Relaxed structures from a DFT study of these cases:
- a single Mo adatom on Ti(0001)
- a 2-atom Mo cluster on Ti(0001)
- a 3-atom Mo cluster on Ti(0001)
- a 4-atom Mo cluster on Ti(0001)
- a 5-atom Mo cluster on Ti(0001)
- a 6-atom Mo cluster on Ti(0001)

They can include metastable forms and reference structures, such as a clean host or a free molecule. Learned potentials proposed many of the starting structures, and made any amorphous part.

A slab (Mo5Ti64, net moment 12.8 μB), relaxed in RPBE with the first 32 atoms held:
69
Lattice="11.8676 0 0 5.9338 10.2777 0 0 0 25.7376" pbc="T T F"
Ti 0 0 2.027
Ti 2.967 0 2.027
Ti 5.934 0 2.027
Ti 8.9 0 2.027
Ti 1.483 2.569 2.027
Ti 4.451 2.569 2.027
Ti 7.418 2.569 2.027
Ti 10.384 2.569 2.027
Ti 2.967 5.139 2.027
Ti 5.934 5.139 2.027
Ti 8.9 5.139 2.027
Ti 11.867 5.139 2.027
Ti 4.451 7.708 2.027
Ti 7.418 7.708 2.027
Ti 10.384 7.708 2.027
Ti 13.351 7.708 2.027
Ti 2.967 1.713 4.37
Ti 5.934 1.713 4.37
Ti 8.9 1.713 4.37
Ti 11.867 1.713 4.37
Ti 4.451 4.282 4.37
Ti 7.418 4.282 4.37
Ti 10.384 4.282 4.37
Ti 13.351 4.282 4.37
Ti 5.934 6.852 4.37
Ti 8.9 6.852 4.37
Ti 11.867 6.852 4.37
Ti 14.835 6.852 4.37
Ti 7.418 9.421 4.37
Ti 10.384 9.421 4.37
Ti 13.351 9.421 4.37
Ti 16.318 9.421 4.37
Ti 5.952 10.272 6.649
Ti 3.027 0.012 6.669
Ti 4.457 7.657 6.686
Ti 14.791 10.268 6.685
Ti 5.841 0.083 6.831
Ti 10.369 2.485 6.809
Ti 13.281 2.6 6.775
Ti 4.563 2.684 6.84
Ti 5.914 5.159 6.822
Ti 7.437 7.635 6.755
Ti 13.316 7.681 6.776
Ti 7.458 2.513 6.882
Ti 2.948 5.089 6.885
Ti 8.95 5.133 6.871
Ti 11.858 5.13 6.906
Ti 10.376 7.812 6.927
Ti 3.013 1.789 8.89
Ti 7.554 9.45 8.852
Ti 16.338 9.447 8.894
Ti 13.278 9.46 8.908
Ti 7.412 4.302 9.017
Ti 11.962 1.572 9.139
Ti 10.381 4.128 9.091
Ti 13.362 4.234 9.138
Ti 8.928 6.835 9.095
Ti 11.861 6.884 9.08
Ti 5.921 6.985 9.074
Ti 14.822 6.99 9.083
Ti 8.953 1.559 9.18
Ti 5.936 1.753 9.16
Ti 4.469 4.439 9.15
Ti 10.29 9.572 9.197
Mo 2.076 0.767 10.809
Mo 14.882 9.365 11.032
Mo 4.435 7.375 11.075
Mo 6.034 9.384 11.062
Mo 10.526 1.068 11.161

A slab (Mo5Ti64, net moment 12.1 μB), relaxed in r2SCAN+rVV10 with the first 32 atoms held:
69
Lattice="11.712 0 0 5.856 10.1429 0 0 0 25.4" pbc="T T F"
Ti 0 0 2
Ti 2.928 0 2
Ti 5.856 0 2
Ti 8.784 0 2
Ti 1.464 2.535 2
Ti 4.392 2.535 2
Ti 7.32 2.535 2
Ti 10.248 2.535 2
Ti 2.928 5.072 2
Ti 5.856 5.072 2
Ti 8.784 5.072 2
Ti 11.712 5.072 2
Ti 4.392 7.607 2
Ti 7.32 7.607 2
Ti 10.248 7.607 2
Ti 13.176 7.607 2
Ti 2.928 1.691 4.313
Ti 5.856 1.691 4.313
Ti 8.784 1.691 4.313
Ti 11.712 1.691 4.313
Ti 4.392 4.226 4.313
Ti 7.32 4.226 4.313
Ti 10.248 4.226 4.313
Ti 13.176 4.226 4.313
Ti 5.856 6.762 4.313
Ti 8.784 6.762 4.313
Ti 11.712 6.762 4.313
Ti 14.64 6.762 4.313
Ti 7.32 9.297 4.313
Ti 10.248 9.297 4.313
Ti 13.176 9.297 4.313
Ti 16.104 9.297 4.313
Ti 4.286 2.542 6.644
Ti 7.424 2.616 6.646
Ti 5.81 5.019 6.579
Ti 8.711 5.112 6.596
Ti 10.248 2.423 6.715
Ti 11.805 5.117 6.746
Ti 14.617 5.083 6.719
Ti 7.386 7.6 6.667
Ti 16.028 7.657 6.712
Ti 11.705 10.042 6.721
Ti 10.266 7.563 6.782
Ti 13.2 7.654 6.819
Ti 8.813 10.137 6.827
Ti 8.728 0.103 6.876
Ti 13.138 2.535 6.874
Ti 5.887 10.085 6.854
Ti 5.891 1.732 8.652
Ti 10.23 4.222 8.672
Ti 5.812 6.825 8.812
Ti 4.406 4.146 8.871
Ti 7.207 4.463 9.03
Ti 8.871 6.715 8.992
Ti 14.658 6.7 9.005
Ti 11.747 6.769 9.028
Ti 7.36 9.186 9.034
Ti 2.971 1.668 9.067
Ti 11.614 1.712 9.054
Ti 13.219 4.213 9.095
Ti 10.263 9.276 9.051
Ti 16.073 9.294 9.052
Ti 13.179 9.367 9.059
Ti 8.654 1.929 9.192
Mo 6.262 2.816 10.711
Mo 8.959 4.372 10.719
Mo 4.942 5.362 10.831
Mo 7.28 6.785 10.904
Mo 6.976 4.718 12.058

A slab (Mo5Ti64, net moment 13 μB), relaxed in RPBE with the first 32 atoms held:
69
Lattice="11.8676 0 0 5.9338 10.2777 0 0 0 25.7376" pbc="T T F"
Ti 0 0 2.027
Ti 2.967 0 2.027
Ti 5.934 0 2.027
Ti 8.9 0 2.027
Ti 1.483 2.569 2.027
Ti 4.451 2.569 2.027
Ti 7.418 2.569 2.027
Ti 10.384 2.569 2.027
Ti 2.967 5.139 2.027
Ti 5.934 5.139 2.027
Ti 8.9 5.139 2.027
Ti 11.867 5.139 2.027
Ti 4.451 7.708 2.027
Ti 7.418 7.708 2.027
Ti 10.384 7.708 2.027
Ti 13.351 7.708 2.027
Ti 2.967 1.713 4.37
Ti 5.934 1.713 4.37
Ti 8.9 1.713 4.37
Ti 11.867 1.713 4.37
Ti 4.451 4.282 4.37
Ti 7.418 4.282 4.37
Ti 10.384 4.282 4.37
Ti 13.351 4.282 4.37
Ti 5.934 6.852 4.37
Ti 8.9 6.852 4.37
Ti 11.867 6.852 4.37
Ti 14.835 6.852 4.37
Ti 7.418 9.421 4.37
Ti 10.384 9.421 4.37
Ti 13.351 9.421 4.37
Ti 16.318 9.421 4.37
Ti 5.885 5.086 6.649
Ti 4.34 2.579 6.719
Ti 7.517 2.657 6.722
Ti 8.822 5.183 6.674
Ti 7.506 7.718 6.723
Ti 10.38 2.462 6.786
Ti 11.962 5.194 6.803
Ti 14.829 5.166 6.761
Ti 10.411 7.649 6.839
Ti 16.229 7.773 6.754
Ti 11.869 10.174 6.775
Ti 2.997 0.003 6.882
Ti 13.314 2.56 6.942
Ti 13.368 7.742 6.855
Ti 5.959 10.209 6.915
Ti 8.844 0.108 6.959
Ti 5.96 1.735 8.759
Ti 10.38 4.282 8.784
Ti 5.904 6.945 8.881
Ti 4.458 4.175 8.986
Ti 14.89 6.777 9.031
Ti 3.02 1.688 9.128
Ti 11.744 1.716 9.103
Ti 13.413 4.3 9.115
Ti 8.983 6.812 9.101
Ti 11.918 6.845 9.104
Ti 7.469 9.321 9.083
Ti 10.418 9.391 9.09
Ti 16.294 9.393 9.119
Ti 13.33 9.455 9.107
Ti 7.292 4.532 9.166
Ti 8.75 1.989 9.281
Mo 6.296 2.91 10.858
Mo 9.044 4.456 10.876
Mo 4.998 5.548 10.937
Mo 7.365 6.91 11.016
Mo 7.016 4.815 12.204

A slab (Mo6Ti64, net moment 10.8 μB), relaxed in PBEsol with the first 32 atoms held:
70
Lattice="11.6044 0 0 5.8022 10.0497 0 0 0 25.1666" pbc="T T F"
Ti 0 0 1.982
Ti 2.901 0 1.982
Ti 5.802 0 1.982
Ti 8.703 0 1.982
Ti 1.45 2.512 1.982
Ti 4.352 2.512 1.982
Ti 7.253 2.512 1.982
Ti 10.154 2.512 1.982
Ti 2.901 5.025 1.982
Ti 5.802 5.025 1.982
Ti 8.703 5.025 1.982
Ti 11.604 5.025 1.982
Ti 4.352 7.537 1.982
Ti 7.253 7.537 1.982
Ti 10.154 7.537 1.982
Ti 13.055 7.537 1.982
Ti 2.901 1.675 4.273
Ti 5.802 1.675 4.273
Ti 8.703 1.675 4.273
Ti 11.604 1.675 4.273
Ti 4.352 4.187 4.273
Ti 7.253 4.187 4.273
Ti 10.154 4.187 4.273
Ti 13.055 4.187 4.273
Ti 5.802 6.7 4.273
Ti 8.703 6.7 4.273
Ti 11.604 6.7 4.273
Ti 14.506 6.7 4.273
Ti 7.253 9.212 4.273
Ti 10.154 9.212 4.273
Ti 13.055 9.212 4.273
Ti 15.956 9.212 4.273
Ti 2.988 0.013 6.485
Ti 11.615 0.055 6.474
Ti 7.259 7.48 6.486
Ti 14.444 10.019 6.502
Ti 10.151 2.434 6.641
Ti 12.967 2.568 6.628
Ti 4.414 7.501 6.552
Ti 13.014 7.493 6.608
Ti 5.679 0.134 6.687
Ti 7.244 2.466 6.709
Ti 4.476 2.674 6.693
Ti 8.726 4.908 6.68
Ti 14.481 4.996 6.716
Ti 5.817 5.097 6.721
Ti 10.211 7.67 6.713
Ti 11.535 5.061 6.822
Ti 7.349 9.277 8.542
Ti 2.949 1.768 8.645
Ti 8.765 6.613 8.711
Ti 12.928 9.264 8.674
Ti 15.969 9.313 8.681
Ti 14.524 6.891 8.85
Ti 8.68 1.581 8.896
Ti 7.197 4.189 8.901
Ti 13.085 4.198 8.941
Ti 11.669 1.616 8.979
Ti 5.759 1.733 8.995
Ti 10.122 4.012 8.952
Ti 4.358 4.415 8.973
Ti 11.593 6.827 8.964
Ti 5.884 6.92 8.985
Ti 9.974 9.248 9.123
Mo 7.914 7.829 10.539
Mo 2.043 0.756 10.556
Mo 14.46 9.229 10.744
Mo 4.312 7.274 10.849
Mo 10.105 1.178 10.861
Mo 5.853 9.269 10.876

A slab (Mo6Ti64, net moment 11.4 μB), relaxed in PBEsol with the first 32 atoms held:
70
Lattice="11.6044 0 0 5.8022 10.0497 0 0 0 25.1666" pbc="T T F"
Ti 0 0 1.982
Ti 2.901 0 1.982
Ti 5.802 0 1.982
Ti 8.703 0 1.982
Ti 1.45 2.512 1.982
Ti 4.352 2.512 1.982
Ti 7.253 2.512 1.982
Ti 10.154 2.512 1.982
Ti 2.901 5.025 1.982
Ti 5.802 5.025 1.982
Ti 8.703 5.025 1.982
Ti 11.604 5.025 1.982
Ti 4.352 7.537 1.982
Ti 7.253 7.537 1.982
Ti 10.154 7.537 1.982
Ti 13.055 7.537 1.982
Ti 2.901 1.675 4.273
Ti 5.802 1.675 4.273
Ti 8.703 1.675 4.273
Ti 11.604 1.675 4.273
Ti 4.352 4.187 4.273
Ti 7.253 4.187 4.273
Ti 10.154 4.187 4.273
Ti 13.055 4.187 4.273
Ti 5.802 6.7 4.273
Ti 8.703 6.7 4.273
Ti 11.604 6.7 4.273
Ti 14.506 6.7 4.273
Ti 7.253 9.212 4.273
Ti 10.154 9.212 4.273
Ti 13.055 9.212 4.273
Ti 15.956 9.212 4.273
Ti 2.809 0.035 6.497
Ti 1.484 2.547 6.523
Ti 17.346 10.006 6.52
Ti 5.913 0.045 6.575
Ti 4.275 2.372 6.55
Ti 10.085 2.578 6.63
Ti 11.594 5.025 6.65
Ti 5.89 5.063 6.628
Ti 14.44 5.129 6.565
Ti 7.284 7.467 6.61
Ti 10.133 7.462 6.612
Ti 7.158 2.564 6.728
Ti 8.719 4.995 6.693
Ti 8.738 0.02 6.758
Ti 4.391 7.518 6.763
Ti 13.038 7.62 6.837
Ti 4.365 4.164 8.551
Ti 10.208 9.274 8.636
Ti 11.555 1.677 8.72
Ti 7.245 9.116 8.672
Ti 13.187 4.173 8.815
Ti 5.686 1.76 8.943
Ti 8.703 1.756 8.912
Ti 7.272 4.237 8.917
Ti 10.258 4.2 8.895
Ti 14.57 6.634 8.931
Ti 5.862 6.685 8.95
Ti 8.763 6.718 8.877
Ti 11.555 6.698 8.939
Ti 16.003 9.232 8.894
Ti 12.989 9.394 8.966
Ti 2.748 1.5 9.061
Mo 3.625 3.25 10.615
Mo 0.756 0.254 10.666
Mo 12.379 3.065 10.768
Mo 8.997 9.091 10.773
Mo 4.827 0.664 10.88
Mo 2.34 1.589 11.831

A slab (Mo6Ti64, net moment 10.6 μB), relaxed in PBEsol with the first 32 atoms held:
70
Lattice="11.6044 0 0 5.8022 10.0497 0 0 0 25.1666" pbc="T T F"
Ti 0 0 1.982
Ti 2.901 0 1.982
Ti 5.802 0 1.982
Ti 8.703 0 1.982
Ti 1.45 2.512 1.982
Ti 4.352 2.512 1.982
Ti 7.253 2.512 1.982
Ti 10.154 2.512 1.982
Ti 2.901 5.025 1.982
Ti 5.802 5.025 1.982
Ti 8.703 5.025 1.982
Ti 11.604 5.025 1.982
Ti 4.352 7.537 1.982
Ti 7.253 7.537 1.982
Ti 10.154 7.537 1.982
Ti 13.055 7.537 1.982
Ti 2.901 1.675 4.273
Ti 5.802 1.675 4.273
Ti 8.703 1.675 4.273
Ti 11.604 1.675 4.273
Ti 4.352 4.187 4.273
Ti 7.253 4.187 4.273
Ti 10.154 4.187 4.273
Ti 13.055 4.187 4.273
Ti 5.802 6.7 4.273
Ti 8.703 6.7 4.273
Ti 11.604 6.7 4.273
Ti 14.506 6.7 4.273
Ti 7.253 9.212 4.273
Ti 10.154 9.212 4.273
Ti 13.055 9.212 4.273
Ti 15.956 9.212 4.273
Ti 10.066 2.508 6.516
Ti 11.623 4.884 6.514
Ti 8.707 5.125 6.517
Ti 10.106 7.589 6.483
Ti 13.13 7.578 6.529
Ti 7.296 2.467 6.635
Ti 1.566 2.569 6.637
Ti 5.769 9.914 6.639
Ti 2.743 0.073 6.672
Ti 5.735 5.018 6.695
Ti 14.418 4.964 6.696
Ti 4.402 7.506 6.674
Ti 7.28 7.542 6.665
Ti 11.741 10.032 6.666
Ti 4.44 2.377 6.801
Ti 14.554 9.976 6.795
Ti 11.59 1.618 8.584
Ti 11.567 6.684 8.556
Ti 10.117 9.356 8.624
Mo 9.951 4.134 8.658
Ti 7.271 4.086 8.795
Ti 14.481 6.657 8.766
Ti 2.821 1.738 8.946
Ti 4.268 4.148 8.898
Ti 5.913 6.659 8.907
Ti 8.836 6.769 8.877
Ti 5.951 1.57 8.996
Ti 8.747 1.561 8.981
Ti 12.938 8.984 9.045
Ti 16.029 9.117 8.976
Ti 7.248 9.155 8.968
Ti 12.848 4.257 9.128
Mo 10.916 2.901 10.578
Mo 12.922 6.498 10.661
Ti 10.634 7.97 10.749
Mo 8.084 5.531 10.8
Mo 8.482 3.133 10.881
Mo 10.613 5.457 10.86

A slab (Mo6Ti64, net moment 15.8 μB), relaxed in r2SCAN+rVV10 with the first 32 atoms held:
70
Lattice="11.712 0 0 5.856 10.1429 0 0 0 25.4" pbc="T T F"
Ti 0 0 2
Ti 2.928 0 2
Ti 5.856 0 2
Ti 8.784 0 2
Ti 1.464 2.535 2
Ti 4.392 2.535 2
Ti 7.32 2.535 2
Ti 10.248 2.535 2
Ti 2.928 5.072 2
Ti 5.856 5.072 2
Ti 8.784 5.072 2
Ti 11.712 5.072 2
Ti 4.392 7.607 2
Ti 7.32 7.607 2
Ti 10.248 7.607 2
Ti 13.176 7.607 2
Ti 2.928 1.691 4.313
Ti 5.856 1.691 4.313
Ti 8.784 1.691 4.313
Ti 11.712 1.691 4.313
Ti 4.392 4.226 4.313
Ti 7.32 4.226 4.313
Ti 10.248 4.226 4.313
Ti 13.176 4.226 4.313
Ti 5.856 6.762 4.313
Ti 8.784 6.762 4.313
Ti 11.712 6.762 4.313
Ti 14.64 6.762 4.313
Ti 7.32 9.297 4.313
Ti 10.248 9.297 4.313
Ti 13.176 9.297 4.313
Ti 16.104 9.297 4.313
Ti 3.01 0.001 6.586
Ti 11.725 0.051 6.592
Ti 7.31 7.566 6.568
Ti 14.586 10.13 6.606
Ti 10.253 2.461 6.75
Ti 13.094 2.57 6.724
Ti 4.435 7.566 6.652
Ti 13.159 7.572 6.717
Ti 5.746 0.104 6.81
Ti 7.322 2.505 6.842
Ti 4.481 2.675 6.801
Ti 8.809 4.989 6.772
Ti 5.88 5.132 6.829
Ti 14.622 5.055 6.833
Ti 10.297 7.728 6.801
Ti 11.659 5.098 6.892
Ti 7.409 9.355 8.685
Ti 2.955 1.753 8.773
Ti 8.828 6.716 8.828
Ti 13.101 9.341 8.803
Ti 16.117 9.372 8.793
Ti 8.781 1.559 9.028
Ti 14.67 6.928 8.99
Ti 11.781 1.585 9.113
Ti 5.811 1.736 9.134
Ti 10.226 4.047 9.094
Ti 7.297 4.243 9.054
Ti 13.196 4.23 9.091
Ti 4.407 4.442 9.116
Ti 11.697 6.866 9.08
Ti 5.937 6.975 9.081
Ti 10.09 9.356 9.222
Mo 2.098 0.744 10.713
Mo 7.972 7.859 10.71
Mo 14.625 9.307 10.91
Mo 10.225 1.149 11.017
Mo 4.39 7.346 10.998
Mo 5.931 9.33 11.015

A slab (Mo6Ti64, net moment 16.1 μB), relaxed in RPBE with the first 32 atoms held:
70
Lattice="11.8676 0 0 5.9338 10.2777 0 0 0 25.7376" pbc="T T F"
Ti 0 0 2.027
Ti 2.967 0 2.027
Ti 5.934 0 2.027
Ti 8.9 0 2.027
Ti 1.483 2.569 2.027
Ti 4.451 2.569 2.027
Ti 7.418 2.569 2.027
Ti 10.384 2.569 2.027
Ti 2.967 5.139 2.027
Ti 5.934 5.139 2.027
Ti 8.9 5.139 2.027
Ti 11.867 5.139 2.027
Ti 4.451 7.708 2.027
Ti 7.418 7.708 2.027
Ti 10.384 7.708 2.027
Ti 13.351 7.708 2.027
Ti 2.967 1.713 4.37
Ti 5.934 1.713 4.37
Ti 8.9 1.713 4.37
Ti 11.867 1.713 4.37
Ti 4.451 4.282 4.37
Ti 7.418 4.282 4.37
Ti 10.384 4.282 4.37
Ti 13.351 4.282 4.37
Ti 5.934 6.852 4.37
Ti 8.9 6.852 4.37
Ti 11.867 6.852 4.37
Ti 14.835 6.852 4.37
Ti 7.418 9.421 4.37
Ti 10.384 9.421 4.37
Ti 13.351 9.421 4.37
Ti 16.318 9.421 4.37
Ti 11.874 0.049 6.642
Ti 7.415 7.656 6.643
Ti 3.049 0.005 6.652
Ti 4.506 7.676 6.718
Ti 14.778 10.255 6.674
Ti 10.383 2.493 6.814
Ti 13.268 2.613 6.792
Ti 8.926 5.037 6.837
Ti 13.322 7.671 6.78
Ti 5.818 0.11 6.855
Ti 7.413 2.524 6.877
Ti 4.56 2.711 6.851
Ti 14.818 5.118 6.882
Ti 5.953 5.205 6.894
Ti 10.433 7.826 6.862
Ti 11.813 5.169 6.964
Ti 7.505 9.475 8.778
Ti 3.001 1.779 8.866
Ti 8.946 6.776 8.92
Ti 13.243 9.459 8.898
Ti 16.326 9.507 8.912
Ti 8.894 1.602 9.115
Ti 10.361 4.108 9.141
Ti 7.386 4.276 9.1
Ti 13.379 4.28 9.131
Ti 11.854 6.965 9.145
Ti 14.864 7.024 9.072
Ti 11.937 1.623 9.213
Ti 5.891 1.762 9.182
Ti 4.459 4.482 9.167
Ti 6.009 7.071 9.217
Ti 10.201 9.445 9.306
Mo 2.092 0.726 10.822
Mo 8.086 8.004 10.8
Mo 14.831 9.44 11.034
Mo 10.349 1.179 11.137
Mo 4.412 7.446 11.125
Mo 5.981 9.464 11.142

A slab (Mo6Ti64, net moment 13 μB), relaxed in r2SCAN+rVV10 with the first 32 atoms held:
70
Lattice="11.712 0 0 5.856 10.1429 0 0 0 25.4" pbc="T T F"
Ti 0 0 2
Ti 2.928 0 2
Ti 5.856 0 2
Ti 8.784 0 2
Ti 1.464 2.535 2
Ti 4.392 2.535 2
Ti 7.32 2.535 2
Ti 10.248 2.535 2
Ti 2.928 5.072 2
Ti 5.856 5.072 2
Ti 8.784 5.072 2
Ti 11.712 5.072 2
Ti 4.392 7.607 2
Ti 7.32 7.607 2
Ti 10.248 7.607 2
Ti 13.176 7.607 2
Ti 2.928 1.691 4.313
Ti 5.856 1.691 4.313
Ti 8.784 1.691 4.313
Ti 11.712 1.691 4.313
Ti 4.392 4.226 4.313
Ti 7.32 4.226 4.313
Ti 10.248 4.226 4.313
Ti 13.176 4.226 4.313
Ti 5.856 6.762 4.313
Ti 8.784 6.762 4.313
Ti 11.712 6.762 4.313
Ti 14.64 6.762 4.313
Ti 7.32 9.297 4.313
Ti 10.248 9.297 4.313
Ti 13.176 9.297 4.313
Ti 16.104 9.297 4.313
Ti 2.858 0.04 6.593
Ti 4.325 2.407 6.633
Ti 1.503 2.558 6.626
Ti 14.593 5.161 6.649
Ti 17.533 10.119 6.627
Ti 5.954 0.04 6.664
Ti 10.206 2.576 6.739
Ti 5.944 5.1 6.728
Ti 10.243 7.544 6.721
Ti 7.354 7.559 6.724
Ti 8.812 0.006 6.842
Ti 7.248 2.573 6.82
Ti 8.803 5.043 6.836
Ti 11.72 5.076 6.764
Ti 4.43 7.587 6.843
Ti 13.164 7.665 6.895
Ti 4.393 4.185 8.655
Ti 7.327 9.228 8.799
Ti 10.273 9.362 8.755
Ti 11.695 1.7 8.874
Ti 13.307 4.192 8.928
Ti 8.784 1.727 9.042
Ti 5.735 1.775 9.022
Ti 10.355 4.221 9.036
Ti 8.828 6.781 9.029
Ti 16.164 9.306 9.025
Ti 7.329 4.252 9.068
Ti 14.684 6.708 9.057
Ti 5.89 6.764 9.083
Ti 11.701 6.766 9.095
Ti 13.108 9.434 9.089
Ti 2.797 1.532 9.185
Mo 3.7 3.287 10.731
Mo 0.866 0.244 10.84
Mo 12.552 3.087 10.931
Mo 4.899 0.653 10.998
Mo 9.104 9.228 10.973
Mo 2.41 1.666 11.996

A slab (Mo6Ti64, net moment 15.1 μB), relaxed in RPBE with the first 32 atoms held:
70
Lattice="11.8676 0 0 5.9338 10.2777 0 0 0 25.7376" pbc="T T F"
Ti 0 0 2.027
Ti 2.967 0 2.027
Ti 5.934 0 2.027
Ti 8.9 0 2.027
Ti 1.483 2.569 2.027
Ti 4.451 2.569 2.027
Ti 7.418 2.569 2.027
Ti 10.384 2.569 2.027
Ti 2.967 5.139 2.027
Ti 5.934 5.139 2.027
Ti 8.9 5.139 2.027
Ti 11.867 5.139 2.027
Ti 4.451 7.708 2.027
Ti 7.418 7.708 2.027
Ti 10.384 7.708 2.027
Ti 13.351 7.708 2.027
Ti 2.967 1.713 4.37
Ti 5.934 1.713 4.37
Ti 8.9 1.713 4.37
Ti 11.867 1.713 4.37
Ti 4.451 4.282 4.37
Ti 7.418 4.282 4.37
Ti 10.384 4.282 4.37
Ti 13.351 4.282 4.37
Ti 5.934 6.852 4.37
Ti 8.9 6.852 4.37
Ti 11.867 6.852 4.37
Ti 14.835 6.852 4.37
Ti 7.418 9.421 4.37
Ti 10.384 9.421 4.37
Ti 13.351 9.421 4.37
Ti 16.318 9.421 4.37
Ti 2.895 0.038 6.671
Ti 6.027 0.034 6.736
Ti 4.379 2.447 6.713
Ti 1.514 2.589 6.693
Ti 14.783 5.224 6.726
Ti 17.752 10.235 6.685
Ti 10.33 2.613 6.792
Ti 11.871 5.134 6.81
Ti 6.024 5.168 6.787
Ti 10.371 7.641 6.784
Ti 7.458 7.653 6.776
Ti 8.926 0.014 6.918
Ti 7.348 2.616 6.881
Ti 8.914 5.115 6.861
Ti 4.481 7.69 6.906
Ti 13.339 7.772 6.983
Ti 4.46 4.26 8.774
Ti 7.412 9.349 8.899
Ti 10.418 9.475 8.879
Ti 11.828 1.706 8.958
Ti 13.48 4.257 9.035
Ti 5.813 1.77 9.103
Ti 8.902 1.782 9.112
Ti 7.429 4.324 9.114
Ti 10.485 4.277 9.075
Ti 5.986 6.843 9.125
Ti 11.818 6.832 9.13
Ti 14.895 6.781 9.117
Ti 8.953 6.87 9.086
Ti 16.374 9.434 9.088
Ti 13.266 9.587 9.151
Ti 2.817 1.556 9.324
Mo 3.678 3.314 10.906
Mo 0.817 0.259 10.954
Mo 12.646 3.12 11.042
Mo 9.201 9.368 11.105
Mo 4.913 0.682 11.156
Mo 2.365 1.681 12.153
